Relaxed structures: Fe3V on amorphous HfO2

The learned potential PET-MAD made the oxide and the electrode by melting and quenching. DFT then relaxed the atoms toward forces of 0.1 eV/Å.

A periodic stack of oxide and electrode (Fe74Hf42O84V25), relaxed in r2SCAN:
225
Lattice="10.5 0 0 0 10.5 0 0 0 25.2063" pbc="T T T"
O 10.247 9.496 0.011
Hf 3.755 5.184 0.184
O 8.584 2.423 0.333
Hf 5.145 10.141 0.29
O 6.902 8.761 0.711
Hf 6.725 6.575 0.894
O 0.967 1.63 1.065
O 0.015 7.233 1.169
O 5.395 5.215 1.531
O 3.289 3.754 1.632
O 4.4 8.915 1.628
O 0.443 4.115 1.651
O 2.941 6.325 1.698
O 1.671 9.481 1.705
O 8.691 0.024 1.843
O 5.876 0.61 2.04
O 8.404 5.932 2.135
Hf 10.255 9.037 2.066
Hf 1.817 2.834 2.592
Hf 10.372 5.751 2.553
Hf 2.962 8.148 2.687
Hf 6.845 9.239 2.725
O 6.446 7.297 2.78
Hf 4.2 4.962 3.153
O 2.744 1.173 3.38
O 0.989 7.283 3.505
O 8.756 8.226 3.478
Hf 4.73 1.099 3.583
Hf 8.998 1.289 3.565
O 4.988 3.099 3.748
O 0.208 2.443 3.831
O 10.398 10.186 3.785
O 3.955 6.868 4.027
O 5.225 9.631 4.035
O 2.425 4.29 4.055
Hf 7.797 6.329 4.129
O 9.531 5.098 4.235
O 7.882 2.754 4.287
O 6.044 5.294 4.345
O 7.698 10.365 4.372
O 2.424 9.224 4.497
Hf 1.385 0.606 4.984
O 5.646 1.324 5.422
Hf 6.231 3.39 5.421
Hf 1.443 7.727 5.446
O 6.817 7.658 5.395
Hf 9.203 9.262 5.399
O 9.708 1.248 5.618
Hf 9.486 3.473 5.62
O 2.35 2.2 5.792
Hf 4.973 6.66 5.759
O 9.866 7.365 5.807
Hf 6.114 9.715 5.867
O 7.823 4.589 6.096
O 2.719 6.342 6.148
O 4.631 4.6 6.223
O 0.581 9.554 6.2
Hf 2.478 4.154 6.261
O 0.497 4.548 6.395
O 4.672 8.477 6.595
O 7.941 9.532 6.924
Fe 2.902 1.344 7.376
Fe 5.425 1.354 7.366
V 10.144 6.518 7.608
V 1.44 10.008 7.857
Fe 2.125 6.433 7.987
Fe 4.235 9.888 7.986
Fe 7.979 4.806 8.081
V 4.949 4.655 8.201
V 7.285 0.185 8.38
Fe 0.086 4.266 8.424
Fe 5.242 7.755 8.435
Fe 8.264 8.015 8.536
Fe 6.896 2.589 8.759
V 9.515 1.919 8.946
Fe 1.466 2.096 9.031
Fe 4.249 2.578 8.999
Fe 2.545 4.198 9.038
Fe 2.55 8.409 9.128
Fe 0.172 8.13 9.623
Fe 3.937 6.282 9.656
V 6.703 6.493 9.709
Fe 3.01 0.249 9.829
Fe 0.68 0.051 9.931
Fe 5.287 0.666 10.032
Fe 8.965 10.136 10.012
Fe 1.448 6.043 10.226
Fe 6.746 9.268 10.176
V 8.464 3.654 10.309
V 9.546 5.874 10.272
Fe 5.955 4.132 10.486
V 4.52 8.704 10.722
Fe 7.403 1.254 10.898
Fe 3.034 2.278 10.905
V 0.832 3.503 10.935
Fe 8.618 7.87 10.901
Fe 3.563 4.543 11.289
Fe 2.045 9.045 11.354
Fe 5.269 2.231 11.811
Fe 5.145 6.309 11.751
Fe 9.553 1.819 11.888
Fe 7.436 5.596 11.864
Fe 1.364 1.025 12.008
Fe 2.887 7.021 11.974
V 10.344 9.438 11.993
Fe 6.57 8.048 12.172
Fe 0.391 7.147 12.277
Fe 3.549 0.246 12.371
Fe 7.56 3.167 12.529
Fe 9.621 4.503 12.541
Fe 8.189 9.824 12.458
Fe 5.808 10.299 12.615
Fe 1.522 5.045 12.651
Fe 3.057 3.068 13.203
V 5.609 4.211 13.206
Fe 8.667 7.105 13.195
Fe 3.82 5.547 13.608
V 4.325 8.269 13.649
Fe 7.465 1.146 13.674
Fe 1.777 9.254 13.727
V 0.674 2.98 13.839
Fe 10.221 0.589 13.875
Fe 6.208 6.692 14.037
Fe 4.803 1.694 14.118
Fe 2.073 1.026 14.223
Fe 7.9 4.91 14.187
V 1.811 6.95 14.36
Fe 9.97 8.65 14.431
Fe 7.271 8.875 14.532
Fe 9.071 2.765 14.591
Fe 10.301 5.61 14.715
Fe 2.207 4.661 15.028
Fe 3.883 10.243 15.03
Fe 6.689 2.867 15.179
Fe 4.35 3.743 15.401
Fe 8.747 0.159 15.544
V 6.216 0.173 15.629
Fe 4.089 6.409 15.738
V 8.301 6.815 15.664
V 6.089 5.238 15.917
Fe 2.786 8.379 15.926
V 2.454 2.194 16.051
V 0.946 10.149 16.074
Fe 0.536 3.918 16.403
Fe 10.263 1.763 16.52
Fe 8.486 4.168 16.509
V 5.767 8.028 16.458
Fe 0.016 7.802 16.612
Fe 4.69 1.784 16.731
Fe 1.879 6.34 16.875
Fe 7.657 1.78 17.025
V 8.479 9.008 16.953
V 3.276 4.561 17.362
V 4.011 9.939 17.407
Fe 6.117 3.607 17.644
V 10.214 5.592 17.571
Fe 7.434 6.01 17.67
Fe 2.099 0.783 17.821
Fe 1.734 8.782 18.037
Fe 3.793 7.428 18.059
O 5.402 8.846 18.327
O 8.212 9.596 18.796
O 6.44 2.073 18.926
Hf 0.917 3.097 19.135
Hf 4.158 2.206 19.24
Hf 6.437 10.482 19.174
O 2.886 3.926 19.265
O 0.168 5.061 19.332
Hf 10.037 10.225 19.295
O 7.096 6.085 19.513
O 4.451 6.622 19.617
O 2.265 1.422 19.727
O 9.975 1.683 19.655
O 1.314 9.36 19.951
Hf 8.934 5.627 20.2
O 5.24 3.731 20.268
O 9.667 7.731 20.272
O 4.671 0.425 20.426
O 8.593 3.667 20.727
Hf 6.053 7.248 20.701
O 7.354 0.939 20.839
Hf 3.851 5.099 20.772
Hf 1.126 7.477 20.785
Hf 2.824 10.345 20.999
Hf 6.812 2.874 21.105
O 6.653 9.096 21.075
O 2.076 5.813 21.242
O 0.823 3.068 21.306
O 9.737 10.31 21.376
O 3.038 8.417 21.587
Hf 9.708 1.88 21.787
O 10.197 5.756 21.879
O 7.765 6.688 21.855
O 4.879 6.409 22.099
O 3.258 3.795 22.243
Hf 8.988 8.435 22.167
Hf 6.481 0.15 22.54
O 0.492 8.207 22.545
O 5.412 1.953 22.582
O 6.996 4.181 22.711
Hf 1.248 4.521 22.659
O 2.481 0.708 22.756
O 7.954 1.798 22.966
O 9.771 3.542 23.201
Hf 8.672 5.396 23.319
Hf 3.82 7.725 23.385
O 8.038 9.711 23.402
Hf 3.613 2.316 23.54
O 5.033 9.413 23.529
O 10.434 1.169 23.934
O 2.474 6.153 23.945
O 9.076 7.313 23.945
O 1.924 3.305 24.293
Hf 6.842 3.069 24.362
O 2.294 8.699 24.435
O 0.11 5.309 24.453
Hf 0.604 7.332 24.471
O 6.57 0.889 24.713
O 4.865 3.523 24.663
O 5.006 6.76 24.791
Hf 1.574 0.088 24.934
Hf 8.682 0.423 24.922
O 7.563 4.986 24.992
Hf 10.495 3.118 25.105
O 3.53 0.843 25.153

A periodic stack of oxide and electrode (Fe74Hf42O84V25), relaxed in r2SCAN:
225
Lattice="10.5 0 0 0 10.5 0 0 0 24.729" pbc="T T T"
Hf 5.355 3.046 0.148
Hf 7.864 6.474 0.235
O 6.785 8.557 0.221
O 4.09 1.302 0.41
O 9.507 7.751 0.381
Hf 7.413 10.484 0.486
O 3.778 8.966 0.683
O 7.044 1.934 0.797
O 0.994 5.639 0.826
Hf 2.37 7.321 0.805
O 3.63 3.674 1.243
O 9.175 10.104 1.325
Hf 5.353 8.207 1.742
O 1.877 0.327 1.759
Hf 10.419 1.15 1.819
O 9.37 3.014 1.81
O 6.522 6.528 1.774
O 3.908 6.649 1.901
Hf 3.145 1.855 2.12
O 5.89 3.782 2.055
O 6.26 10.086 2.087
O 9.047 6.037 2.188
O 1.402 8.281 2.209
Hf 0.052 4.601 2.307
Hf 9.852 8.326 2.348
O 1.267 2.736 2.525
Hf 7.454 2.694 2.817
Hf 4.161 4.855 2.771
O 2.089 5.184 3.225
O 8.073 8.31 3.289
O 3.698 0.353 3.421
O 0.067 10.152 3.367
O 8.624 1.106 3.5
Hf 7.376 6.223 3.615
O 3.666 2.923 3.819
O 5.552 8.317 3.826
O 7.98 4.265 3.941
Hf 2.004 9.763 3.915
O 6.198 1.472 3.966
Hf 6.955 9.954 4.003
O 5.488 5.49 4.161
O 0.032 7.466 4.167
O 0.098 4.492 4.391
O 2.857 7.936 4.38
Hf 1.802 3.37 4.6
O 1.313 1.403 4.877
Hf 1.582 6.415 4.912
Hf 4.537 1.27 5.117
Hf 9.866 0.677 5.157
O 8.24 6.532 5.377
O 2.983 4.884 5.495
O 8.39 9.717 5.527
Hf 4.405 8.405 5.659
O 0.605 9.424 5.733
O 5.716 10.067 5.686
O 3.179 10.169 5.734
O 9.303 2.488 5.931
Hf 9.01 4.566 5.932
O 4.995 2.948 6.017
Hf 9.504 7.994 5.997
Hf 5.061 4.984 6.149
O 0.041 6.075 6.295
O 7.032 4.49 6.439
O 5.645 6.998 6.404
Fe 1.45 1.988 6.972
Fe 1.754 8.479 7.196
Fe 2.507 4.25 7.308
Fe 8.377 10.312 7.558
Fe 2.875 0.184 7.667
V 5.897 10.189 7.677
Fe 0.323 10.29 7.662
V 9.504 2.026 7.832
Fe 5.252 2.48 7.823
Fe 3.028 6.591 7.855
V 0.294 6.178 8.169
V 6.881 4.116 8.252
V 5.834 7.194 8.294
Fe 0.704 3.578 8.615
Fe 9.831 8.286 8.625
Fe 3.822 8.688 8.599
Fe 9.125 4.282 8.702
Fe 4.426 4.778 8.786
V 3.098 2.729 9.049
Fe 7.564 8.755 9.053
Fe 4.696 0.828 9.266
Fe 8.22 6.378 9.289
Fe 1.089 1.242 9.371
V 7.278 1.131 9.545
Fe 1.57 8.153 9.533
Fe 2.081 5.325 9.709
Fe 9.643 10.387 9.926
Fe 5.439 9.255 10.124
Fe 6.058 5.439 10.309
V 3.908 6.826 10.322
V 2.837 10.405 10.336
Fe 5.547 2.842 10.364
Fe 7.764 3.794 10.474
Fe 9.665 2.295 10.697
Fe 1.54 3.181 10.816
V 10.201 4.94 10.793
Fe 6.647 7.582 11.005
V 9.5 7.92 11.003
Fe 3.91 4.485 11.235
Fe 7.476 9.84 11.271
Fe 3.444 2.088 11.54
Fe 5.286 0.484 11.699
Fe 7.997 5.897 11.738
Fe 1.362 7.033 11.657
Fe 1.087 9.383 11.685
Fe 3.549 8.507 11.817
Fe 0.976 1.181 11.858
Fe 7.485 1.862 11.994
Fe 6.205 4.128 12.423
Fe 1.753 4.795 12.369
Fe 9.405 10.354 12.418
Fe 8.749 3.812 12.643
Fe 3.047 0.058 12.937
V 5.406 6.346 12.889
Fe 5.646 8.926 12.88
Fe 0.411 3.106 13.151
Fe 10.041 5.954 13.183
V 5.332 2.15 13.322
Fe 2.995 6.491 13.305
V 7.869 7.977 13.298
Fe 10.229 8.318 13.469
Fe 7.188 0.155 13.57
Fe 3.789 4.139 13.629
V 2.476 2.203 13.941
Fe 2.006 8.63 13.868
Fe 0.726 0.23 14.032
Fe 9.221 1.733 14.014
Fe 7.647 5.481 14.015
Fe 4.879 0.139 14.45
Fe 7.334 3.003 14.513
V 4.118 8.329 14.687
Fe 1.656 4.614 14.807
Fe 9.618 4.247 14.907
V 9.001 10.046 14.98
V 5.51 4.353 15.063
Fe 1.016 6.76 15.113
Fe 6.186 6.76 15.313
Fe 3.791 5.977 15.466
Fe 8.935 7.307 15.49
Fe 2.573 0.181 15.598
V 6.618 8.948 15.638
Fe 4.318 2.079 15.698
Fe 0.647 2.363 15.694
Fe 0.412 9.016 15.736
V 6.782 1.025 15.766
Fe 7.693 4.837 16.324
V 2.806 3.593 16.494
Fe 2.512 8.312 16.495
V 8.924 2.481 16.571
Fe 4.524 9.907 16.738
V 10.293 5.186 16.931
V 0.523 0.318 17.028
Fe 6.214 2.827 16.992
Fe 4.813 7.524 17.246
Fe 8.528 9.492 17.178
Fe 5.295 5.149 17.265
V 2.381 6.205 17.319
Fe 7.47 6.997 17.351
Fe 0.031 7.511 17.415
Hf 3.834 1.624 18.376
O 2.442 3.146 18.364
O 9.128 2.564 18.514
O 5.808 2.089 18.729
O 4.107 10.22 18.732
O 7.418 9.704 18.84
O 0.822 0.565 18.914
Hf 0.604 2.666 18.983
Hf 8.115 4.569 19.018
O 10.293 4.719 18.963
Hf 7.737 1.216 19.102
O 5.658 4.621 19.202
O 2.308 5.87 19.225
O 7.647 6.513 19.194
O 5.136 7.632 19.161
O 10.046 7.7 19.193
Hf 5.66 9.459 19.669
Hf 4.217 5.985 19.784
Hf 0.001 9.508 20.115
Hf 0.565 6.198 20.274
O 7.594 3.117 20.447
O 3.748 2.085 20.471
O 1.601 8.165 20.453
Hf 5.508 3.063 20.614
O 9.031 0.694 20.68
O 6.264 0.753 20.684
O 0.879 2.405 20.934
Hf 7.741 7.124 21.094
O 4.067 4.462 21.187
O 8.992 5.404 21.161
O 9.042 8.636 21.282
O 6.234 8.56 21.432
O 1.508 4.96 21.596
O 3.973 7.04 21.596
O 6.382 5.556 21.706
Hf 2.583 3.138 21.959
O 0.608 9.935 22.065
Hf 7.553 1.075 22.199
Hf 2.297 8.017 22.3
O 0.343 7.034 22.404
O 6.291 2.744 22.603
Hf 7.881 4.258 22.58
Hf 0.167 1.455 22.686
O 8.908 2.525 22.781
O 3.612 9.482 22.833
O 2.354 1.325 22.87
Hf 4.685 5.555 22.961
O 8.022 7.328 23.128
Hf 5.445 8.791 23.236
Hf 9.773 8.636 23.252
O 0.959 3.333 23.416
O 8.795 10.455 23.429
O 6.244 0.14 23.495
O 3.958 3.743 23.499
Hf 0.675 5.253 23.538
O 2.588 6.346 23.658
O 9.147 5.075 24.006
O 5.125 7.054 24.143
O 6.515 4.772 24.183
O 1.422 8.717 24.159
Hf 2.541 0.044 24.397
O 0.524 0.955 24.615

A periodic stack of oxide and electrode (Fe74Hf42O84V25), relaxed in r2SCAN:
225
Lattice="10.5 0 0 0 10.5 0 0 0 24.6659" pbc="T T T"
Hf 5.196 4.455 0.186
O 6.139 0.687 0.26
Hf 1.161 4.318 0.43
Hf 6.075 9.279 0.76
O 6.983 5.16 1.08
O 1.976 8.596 1.136
O 8.065 2.271 1.187
O 9.479 5.99 1.22
Hf 9.918 0.976 1.398
O 10.263 3.24 1.353
O 7.296 7.769 1.411
O 4.984 2.968 1.464
O 1.733 6.048 1.49
O 4.449 5.99 1.48
O 3.314 0.303 1.626
O 2.432 3.647 1.928
Hf 0.237 7.505 2.026
O 9.879 9.332 2.021
Hf 6.307 1.611 2.105
Hf 8.56 4.187 2.068
O 4.971 8.559 2.413
O 7.154 10.199 2.357
O 1.094 1.105 2.638
Hf 6.04 6.714 2.64
Hf 3.129 9.167 2.808
Hf 3.068 1.979 2.919
Hf 3.051 5.332 3.057
O 1.849 7.668 3.448
O 4.925 1.093 3.464
O 7.252 2.776 3.525
O 7.101 5.212 3.549
Hf 8.432 9.289 3.61
O 9.326 0.771 3.652
O 9.63 4.705 3.659
O 9.728 7.391 3.783
O 4.117 3.694 3.982
O 4.58 6.333 4.031
O 7.201 7.725 4.102
O 2.701 10.468 4.25
O 1.696 2.641 4.538
Hf 0.772 0.691 4.604
O 1.757 5.226 4.597
Hf 8.38 6.196 4.918
Hf 6.084 4.082 5.024
O 7.245 10.414 4.996
Hf 8.156 1.768 5.14
O 0.21 9.3 5.197
Hf 0.111 4.002 5.256
Hf 0.999 7.338 5.338
Hf 5.159 0.398 5.356
O 4.975 8.953 5.54
O 8.267 3.949 5.637
O 10.095 2.046 5.71
O 3.743 1.708 5.843
O 6.252 2.206 5.917
O 2.86 7.307 5.91
Hf 3.037 3.525 5.962
O 6.643 5.885 5.961
O 10.14 5.906 5.985
Hf 4.863 7.053 6.018
O 4.537 4.804 6.245
O 1.321 4.102 6.946
Fe 7.71 9.974 6.916
V 9.92 9.213 7.032
Fe 3.237 0.912 7.499
V 9.64 1.601 7.649
Fe 8.206 3.829 7.575
Fe 5.001 9.399 7.594
Fe 2.816 7.306 7.772
V 6.647 1.531 7.862
V 6.882 5.926 7.943
V 9.784 6.288 7.909
Fe 0.949 0.084 8.205
Fe 1.536 2.464 8.152
Fe 4.499 5.228 8.173
Fe 8.01 7.882 8.192
V 2.021 5.185 8.468
Fe 0.778 7.942 8.677
Fe 10.214 3.916 8.765
Fe 2.941 9.414 8.775
Fe 3.776 3.018 8.859
Fe 6.226 3.582 9.076
V 4.976 7.551 9.2
Fe 6.728 9.591 9.186
Fe 4.859 0.688 9.317
Fe 8.91 10.495 9.419
Fe 8.328 2.51 9.559
Fe 8.396 5.32 9.796
Fe 0.065 1.601 9.961
V 2.57 1.262 10.124
Fe 9.403 7.988 10.13
Fe 0.52 5.736 10.227
Fe 2.638 7.257 10.233
Fe 1.728 3.591 10.46
Fe 3.655 5.074 10.464
Fe 5.915 5.506 10.465
Fe 1.176 9.685 10.523
Fe 6.631 1.244 10.695
Fe 7.193 7.434 10.762
Fe 4.835 3.073 10.963
V 3.555 9.297 10.993
Fe 9.805 3.558 11.171
Fe 5.718 9.297 11.26
Fe 7.252 3.755 11.405
Fe 7.953 9.673 11.468
Fe 0.67 7.577 11.624
Fe 4.505 0.838 11.808
Fe 10.076 10.354 12.008
Fe 8.461 1.635 12.061
Fe 0.969 1.814 12.062
V 4.802 7.035 12.052
V 9.478 5.667 12.213
Fe 2.429 5.8 12.335
Fe 2.341 0.121 12.64
V 3.15 2.946 12.579
Fe 7.106 5.922 12.737
Fe 0.89 4.174 12.812
Fe 2.66 8.157 12.818
V 9.069 7.94 13.016
Fe 6.486 0.327 13.149
Fe 5.978 2.591 13.105
Fe 4.728 4.849 13.1
Fe 6.73 8.372 13.219
Fe 8.393 3.97 13.45
Fe 0.646 8.985 13.566
Fe 9.999 2.42 13.688
V 4.538 9.127 13.871
Fe 0.762 6.588 14.026
Fe 8.552 9.904 14.04
Fe 4.232 1.02 14.149
Fe 3.608 6.68 14.469
Fe 1.862 2.238 14.585
Fe 0.027 0.473 14.658
Fe 8.041 1.597 14.692
Fe 2.413 4.745 14.676
Fe 5.971 6.712 14.732
Fe 6.459 4.301 14.777
Fe 2.317 10.328 14.906
Fe 4.189 3.245 14.983
Fe 0.012 4.352 14.988
Fe 8.817 6.032 14.959
Fe 6.465 9.93 15.462
V 7.723 8.052 15.56
V 10.331 8.682 15.643
V 2.356 8.208 15.656
V 5.891 1.617 15.751
V 8.166 3.513 16.048
Fe 10.348 2.2 16.185
V 4.549 5.145 16.271
Fe 4.191 9.95 16.262
V 0.594 6.232 16.478
Fe 3.519 1.61 16.58
V 4.997 7.926 16.609
V 8.703 0.423 16.74
V 1.836 3.465 16.754
Fe 7.155 5.776 16.755
V 1.37 0.366 16.862
Fe 5.986 3.336 17.127
Fe 2.885 6.595 17.059
Fe 9.769 4.468 17.235
Fe 9.056 7.239 17.164
O 4.617 4.488 18.134
O 1.476 6.633 18.347
O 5.26 8.059 18.516
Hf 0.69 8.535 18.612
O 2.181 3.208 18.727
O 6.878 6.158 18.69
O 9.166 8.198 18.748
O 0.86 0.07 18.791
O 8.719 1.081 18.822
Hf 0.029 1.927 18.93
O 6.384 2.725 18.891
Hf 4.293 9.889 18.899
O 9.85 4.03 19.082
Hf 7.802 4.367 19.215
Hf 1.275 4.889 19.296
Hf 4.838 6.191 19.297
Hf 7.273 8.129 19.553
O 2.673 8.894 19.632
O 6.389 10.01 19.607
O 3.853 1.155 19.734
Hf 4.34 3.159 19.767
Hf 7.216 1.304 20.212
O 3.167 5.272 20.206
O 5.766 4.678 20.532
O 8.391 5.693 20.725
O 0.498 2.329 20.772
O 5.806 7.312 20.813
O 0.509 7.852 20.759
O 8.012 3.111 20.923
O 5.648 2.079 21.23
O 0.73 5.162 21.224
O 8.328 8.219 21.27
Hf 1.776 9.261 21.466
O 3.392 3.129 21.604
O 4.238 9.563 21.779
Hf 9.846 6.523 21.88
Hf 4.09 1.136 22
O 10.397 10.238 21.974
O 7.567 0.485 22.114
Hf 7.137 4.565 22.073
Hf 2.505 4.847 22.238
O 2.14 0.591 22.269
O 3.546 6.704 22.543
Hf 0.415 1.771 22.603
Hf 5.155 7.912 22.556
Hf 8.785 9.452 22.789
O 8.7 5.291 23.189
O 1.956 8.63 23.322
O 9.264 2.508 23.362
O 1.43 3.357 23.381
O 6.124 6.007 23.42
O 6.392 3.352 23.572
O 1.141 5.982 23.634
O 9.488 7.723 23.624
O 6.88 8.52 23.65
Hf 7.58 1.678 23.779
O 3.932 1.154 23.913
O 3.334 4.839 24.197
Hf 2.562 10.336 24.43
O 8.756 0.075 24.53
Hf 7.927 6.654 24.463
Hf 2.725 7.042 24.469
O 4.338 8.557 24.461
O 0.853 0.84 24.64

A periodic stack of oxide and electrode (Fe74Hf42O84V25), relaxed in r2SCAN:
225
Lattice="10.5 0 0 0 10.5 0 0 0 24.7723" pbc="T T T"
O 9.529 0.293 0.14
O 4.782 0.515 0.164
Hf 3.212 1.9 0.491
Hf 3.014 7.239 0.464
Hf 7.079 7.33 0.49
O 1.213 1.506 0.627
O 7.126 10.368 0.849
O 4.05 5.526 0.853
O 8.684 2.823 1.116
O 2.802 9.267 1.109
O 8.859 6.381 1.275
O 1.195 6.467 1.259
O 5.177 7.813 1.268
O 6.579 5.362 1.393
Hf 6.81 1.889 1.517
O 4.941 2.895 1.528
Hf 4.891 9.795 1.731
O 0.398 9.451 1.79
O 2.476 3.57 1.91
Hf 8.887 9.66 1.942
Hf 8.517 4.611 2.151
O 3.358 1.01 2.317
O 7.424 8.257 2.425
Hf 5.151 5.92 2.704
O 8.433 0.866 2.816
Hf 1.619 5.199 2.775
O 3.298 6.741 2.754
O 7.133 3.277 2.943
O 5.809 0.608 2.995
O 10.329 4.286 3.049
Hf 1.895 10.184 2.953
Hf 3.688 2.814 3.401
O 3.877 9.415 3.488
O 1.02 1.307 3.565
O 7.701 5.675 3.8
O 4.989 4.336 4.007
O 9.126 9.142 4.068
O 5.454 7.259 4.197
O 1.678 6.326 4.436
Hf 7.443 7.694 4.356
O 2.198 3.841 4.458
Hf 0.238 2.731 4.648
Hf 3.297 7.705 4.638
O 1.554 8.978 4.567
Hf 8.2 0.634 4.758
Hf 4.969 0.175 4.894
O 8.749 2.7 4.87
Hf 6.898 3.789 4.884
O 3.7 1.617 4.966
O 6.471 1.746 5.246
O 6.806 9.578 5.221
O 10.008 0.467 5.66
O 0.106 4.456 5.822
Hf 10.451 8.875 5.77
O 4.081 9.146 5.862
Hf 2.068 5.199 6.124
O 8.661 7.635 6.087
O 7.481 5.189 6.237
O 3.621 6.493 6.251
O 0.635 7.018 6.508
Hf 9.399 5.756 6.742
Fe 6.923 1.892 7.161
Fe 6.608 9.693 7.193
Fe 0.565 3.285 7.383
V 10.249 1.046 7.458
Fe 3.797 9.302 7.633
Fe 4.894 3.112 7.715
V 6.857 4.666 7.95
V 7.849 8.072 7.969
V 4.218 6.426 8.142
Fe 1.479 9.824 8.164
V 2.463 1.611 8.316
V 0.963 7.434 8.349
Fe 2.79 3.906 8.39
V 5.359 0.599 8.473
Fe 8.916 3.445 8.558
Fe 8.264 0.426 8.7
Fe 0.505 5.103 8.907
Fe 9.842 9.081 9.12
Fe 6.765 2.502 9.337
Fe 8.864 6.318 9.315
Fe 5.441 8.74 9.41
Fe 2.918 7.979 9.526
Fe 6.435 6.578 9.622
Fe 0.625 2.923 9.677
Fe 3.351 10.266 9.724
Fe 2.54 5.654 9.902
Fe 0.56 0.666 9.954
Fe 4.552 2.038 10.102
V 4.992 4.376 10.095
Fe 7.834 8.722 10.321
Fe 7.431 4.579 10.496
Fe 0.326 6.853 10.633
V 8.808 2.318 10.673
Fe 2.665 3.317 10.701
Fe 7.002 0.462 10.797
Fe 9.712 4.624 10.826
V 1.259 9.184 10.765
Fe 4.438 6.757 10.863
Fe 9.334 0.141 11.4
Fe 2.577 1.135 11.367
V 4.992 0.137 11.644
Fe 5.961 8.103 11.733
Fe 6.616 2.72 11.774
Fe 1.204 4.683 11.915
V 8.093 6.612 11.9
Fe 9.622 8.414 11.851
Fe 0.284 2.401 12.011
V 2.278 6.938 12.012
Fe 3.428 8.969 12.02
Fe 3.65 4.897 12.127
Fe 4.45 2.575 12.568
Fe 6.11 5.175 12.6
Fe 1.001 0.199 12.729
Fe 7.522 9.49 12.741
Fe 8.764 3.855 12.806
Fe 10.281 6.121 13.075
V 2.275 2.91 13.342
Fe 0.96 8.316 13.269
V 8.225 1.521 13.368
Fe 4.437 6.799 13.533
Fe 3.271 0.379 13.737
Fe 5.984 0.97 13.707
Fe 5.099 9.257 13.835
Fe 6.713 7.466 13.941
Fe 2.217 5.678 14.039
V 9.657 9.939 13.97
Fe 9.031 7.712 14.239
Fe 10.443 1.803 14.28
Fe 6.529 3.418 14.285
Fe 4.37 4.395 14.293
Fe 8.104 5.439 14.354
Fe 0.264 4.254 14.53
Fe 2.903 8.253 14.53
Fe 4.291 2.081 15.149
Fe 7.548 9.651 15.116
Fe 8.777 3.215 15.344
Fe 0.84 7.13 15.341
Fe 1.072 9.909 15.281
Fe 5.968 5.729 15.399
Fe 2.545 3.949 15.643
V 1.808 1.621 15.652
Fe 6.893 1.74 15.926
Fe 5.08 8.065 15.892
Fe 5.493 10.454 15.977
Fe 3.649 6.135 16.128
Fe 3.264 10.045 16.075
V 9.19 0.962 16.199
Fe 9.586 5.674 16.174
Fe 7.75 7.248 16.196
V 9.936 8.681 16.434
Fe 5.089 3.712 16.596
Fe 0.299 3.081 16.91
V 7.512 4.338 16.871
V 1.267 5.388 16.926
V 2.315 8.219 17.085
V 7.01 9.344 17.404
V 4.3 1.219 17.495
Fe 2.79 3.067 17.656
V 6.018 6.822 17.75
O 9.641 1.335 18.049
O 0.356 8.874 18.131
Hf 1.023 0.371 18.175
Hf 7.447 1.623 18.567
O 7.551 3.716 18.702
O 1.419 5.891 18.786
O 3.071 8.111 18.876
O 5.811 8.531 18.871
Hf 10.206 7.055 19.042
O 7.858 10.078 19.016
O 5.454 1.017 19.079
Hf 3.586 6.095 19.14
O 2.914 0.63 19.207
O 5.58 5.685 19.273
O 8.175 7.169 19.274
O 3.116 4.096 19.352
Hf 0.962 3.972 19.683
Hf 4.157 9.534 19.758
O 9.654 5.215 20.021
Hf 4.193 2.423 20.073
Hf 7.526 5.236 20.105
O 0.589 0.334 20.172
Hf 7.297 8.647 20.407
O 7.776 1.713 20.598
O 0.474 7.855 20.597
O 10.305 2.867 20.9
O 5.623 3.335 20.988
O 3.544 6.7 21.092
Hf 9.525 0.97 21.21
O 2.483 2.662 21.221
O 1.378 5.16 21.341
O 6.92 6.82 21.329
O 5.419 8.945 21.331
O 4.208 0.766 21.412
O 2.733 9.234 21.396
Hf 2.073 0.639 21.584
O 8.497 9.671 21.739
O 7.973 4.301 21.867
Hf 1.73 7.368 22
Hf 6.917 2.543 22.296
Hf 9.962 4.572 22.264
Hf 5.27 6.961 22.431
O 10.133 6.523 22.621
O 0.395 0.4 22.745
Hf 2.659 4.275 22.693
O 4.579 5.091 22.767
O 6.409 0.635 22.859
O 8.812 1.856 23.003
Hf 4.669 10.056 23.039
O 0.957 3.323 23.316
O 3.897 8.081 23.54
O 2.748 0.398 23.6
O 2.152 5.981 23.666
O 6.41 8.66 23.694
Hf 7.943 10.06 23.683
O 6.48 6.066 23.848
O 3.824 3.117 23.876
O 1.155 8.215 23.9
O 6.632 2.898 24.308
O 9.691 4.619 24.342
Hf 10.075 2.401 24.549
Hf 5.362 4.444 24.578
Hf 10.251 6.654 24.601
Hf 1.021 10.081 24.588
O 8.836 8.365 24.677
